Relaxed structures from a DFT study of atomic Cl adsorbed on bare Ti(0001)

They can include metastable forms and reference structures, such as a clean host or a free molecule. Learned potentials proposed many of the starting structures, and made any amorphous part.

A slab (ClTi64, net moment 12.2 μB), relaxed in rev-vdW-DF2 with the first 32 atoms held:
65
Lattice="11.6682 0 0 -5.8341 10.1049 0 0 0 23.9136" pbc="T T F"
Ti 0 1.684 4.982
Ti 2.917 1.684 4.982
Ti 5.834 1.684 4.982
Ti 8.751 1.684 4.982
Ti -1.459 4.211 4.982
Ti 1.459 4.211 4.982
Ti 4.375 4.211 4.982
Ti 7.293 4.211 4.982
Ti -2.917 6.737 4.982
Ti 0 6.737 4.982
Ti 2.917 6.737 4.982
Ti 5.834 6.737 4.982
Ti -4.375 9.262 4.982
Ti -1.459 9.262 4.982
Ti 1.459 9.262 4.982
Ti 4.375 9.262 4.982
Ti 1.459 0.842 7.287
Ti 4.375 0.842 7.287
Ti 7.293 0.842 7.287
Ti 10.209 0.842 7.287
Ti 0 3.369 7.287
Ti 2.918 3.369 7.287
Ti 5.834 3.369 7.287
Ti 8.751 3.369 7.287
Ti -1.459 5.895 7.287
Ti 1.459 5.895 7.287
Ti 4.375 5.895 7.287
Ti 7.293 5.895 7.287
Ti -2.917 8.421 7.287
Ti 0 8.421 7.287
Ti 2.918 8.421 7.287
Ti 5.834 8.421 7.287
Ti 2.901 1.716 9.637
Ti 0.007 6.729 9.637
Ti 5.797 6.73 9.637
Ti -0.021 1.667 9.669
Ti 5.827 1.666 9.671
Ti 8.732 1.695 9.684
Ti -1.494 4.221 9.67
Ti 1.465 4.226 9.737
Ti 4.348 4.224 9.734
Ti 7.303 4.221 9.671
Ti 2.905 6.72 9.738
Ti -2.93 6.777 9.678
Ti -4.359 9.251 9.673
Ti -1.501 9.251 9.678
Ti 1.431 9.284 9.67
Ti 4.376 9.286 9.669
Ti 1.478 0.841 11.806
Ti 4.348 0.839 11.809
Ti 10.191 0.849 11.849
Ti -0.052 3.338 11.817
Ti 5.88 3.338 11.817
Ti -1.45 5.911 11.81
Ti 7.279 5.914 11.809
Ti -0.013 8.399 11.808
Ti 5.842 8.399 11.805
Ti 2.914 8.475 11.818
Ti 7.301 0.843 11.853
Ti 2.922 3.274 11.895
Ti 8.751 3.355 11.856
Ti 1.372 5.94 11.895
Ti 4.457 5.933 11.895
Ti -2.924 8.422 11.891
Cl 2.909 5.055 13.652

A slab (ClTi64, net moment 4.1 μB), relaxed in vdW-DF2 with the first 32 atoms held:
65
Lattice="11.8977 0 0 -5.9488 10.3037 0 0 0 24.384" pbc="T T F"
Ti 0 1.717 5.08
Ti 2.975 1.717 5.08
Ti 5.949 1.717 5.08
Ti 8.924 1.717 5.08
Ti -1.487 4.294 5.08
Ti 1.487 4.294 5.08
Ti 4.461 4.294 5.08
Ti 7.436 4.294 5.08
Ti -2.975 6.869 5.08
Ti 0 6.869 5.08
Ti 2.975 6.869 5.08
Ti 5.949 6.869 5.08
Ti -4.461 9.445 5.08
Ti -1.487 9.445 5.08
Ti 1.487 9.445 5.08
Ti 4.461 9.445 5.08
Ti 1.487 0.859 7.43
Ti 4.461 0.859 7.43
Ti 7.436 0.859 7.43
Ti 10.41 0.859 7.43
Ti 0 3.435 7.43
Ti 2.975 3.435 7.43
Ti 5.949 3.435 7.43
Ti 8.924 3.435 7.43
Ti -1.487 6.011 7.43
Ti 1.487 6.011 7.43
Ti 4.461 6.011 7.43
Ti 7.436 6.011 7.43
Ti -2.975 8.586 7.43
Ti 0 8.586 7.43
Ti 2.975 8.586 7.43
Ti 5.949 8.586 7.43
Ti 2.967 1.747 9.826
Ti 0.014 6.863 9.825
Ti 5.922 6.864 9.827
Ti -0.013 1.701 9.855
Ti 5.949 1.701 9.857
Ti 8.913 1.727 9.87
Ti -1.513 4.302 9.857
Ti 1.501 4.309 9.937
Ti 4.44 4.307 9.936
Ti 7.452 4.305 9.857
Ti -2.978 6.901 9.864
Ti 2.969 6.851 9.938
Ti -4.443 9.437 9.861
Ti -1.515 9.436 9.864
Ti 1.47 9.466 9.857
Ti 4.471 9.467 9.856
Ti 1.514 0.864 12.038
Ti 4.438 0.862 12.04
Ti -0.054 3.399 12.049
Ti 6.009 3.401 12.049
Ti -1.466 6.027 12.041
Ti 7.423 6.03 12.041
Ti -0.003 8.561 12.04
Ti 5.959 8.562 12.038
Ti 2.979 8.651 12.05
Ti 7.452 0.863 12.081
Ti 10.395 0.867 12.076
Ti 2.984 3.327 12.138
Ti 8.928 3.42 12.082
Ti 1.396 6.064 12.137
Ti 4.562 6.058 12.139
Ti -2.974 8.587 12.106
Cl 2.972 5.155 13.956

A slab (ClTi64, net moment 3.5 μB), relaxed in RPBE with the first 32 atoms held:
65
Lattice="11.8731 0 0 -5.9366 10.2824 0 0 0 24.3336" pbc="T T F"
Ti 0 1.714 5.069
Ti 2.969 1.714 5.069
Ti 5.936 1.714 5.069
Ti 8.905 1.714 5.069
Ti -1.484 4.285 5.069
Ti 1.484 4.285 5.069
Ti 4.452 4.285 5.069
Ti 7.421 4.285 5.069
Ti -2.969 6.855 5.069
Ti 0 6.855 5.069
Ti 2.969 6.855 5.069
Ti 5.936 6.855 5.069
Ti -4.452 9.425 5.069
Ti -1.484 9.425 5.069
Ti 1.484 9.425 5.069
Ti 4.452 9.425 5.069
Ti 1.484 0.857 7.415
Ti 4.452 0.857 7.415
Ti 7.421 0.857 7.415
Ti 10.388 0.857 7.415
Ti 0 3.428 7.415
Ti 2.969 3.428 7.415
Ti 5.936 3.428 7.415
Ti 8.905 3.428 7.415
Ti -1.484 5.998 7.415
Ti 1.484 5.998 7.415
Ti 4.452 5.998 7.415
Ti 7.421 5.998 7.415
Ti -2.969 8.569 7.415
Ti 0 8.569 7.415
Ti 2.969 8.569 7.415
Ti 5.936 8.569 7.415
Ti -0.008 1.696 9.842
Ti 2.968 1.742 9.838
Ti 5.945 1.695 9.842
Ti -1.504 4.284 9.842
Ti 7.44 4.285 9.841
Ti 0.026 6.839 9.838
Ti 5.911 6.84 9.838
Ti 1.475 9.441 9.84
Ti 4.463 9.439 9.842
Ti 8.904 1.713 9.868
Ti 1.5 4.293 9.904
Ti 4.436 4.293 9.906
Ti 2.968 6.837 9.905
Ti -2.969 6.877 9.859
Ti -4.432 9.413 9.859
Ti -1.504 9.413 9.859
Ti 1.493 0.863 12.038
Ti 4.442 0.863 12.039
Ti -0.042 3.403 12.029
Ti 5.98 3.402 12.029
Ti -1.472 6 12.037
Ti 7.409 6.001 12.038
Ti 0.003 8.555 12.036
Ti 2.968 8.617 12.031
Ti 5.935 8.555 12.038
Ti 7.421 0.855 12.068
Ti 10.388 0.856 12.067
Ti 2.967 3.365 12.134
Ti 8.904 3.426 12.068
Ti 1.431 6.026 12.136
Ti 4.505 6.029 12.133
Ti -2.969 8.567 12.092
Cl 2.97 5.14 13.953
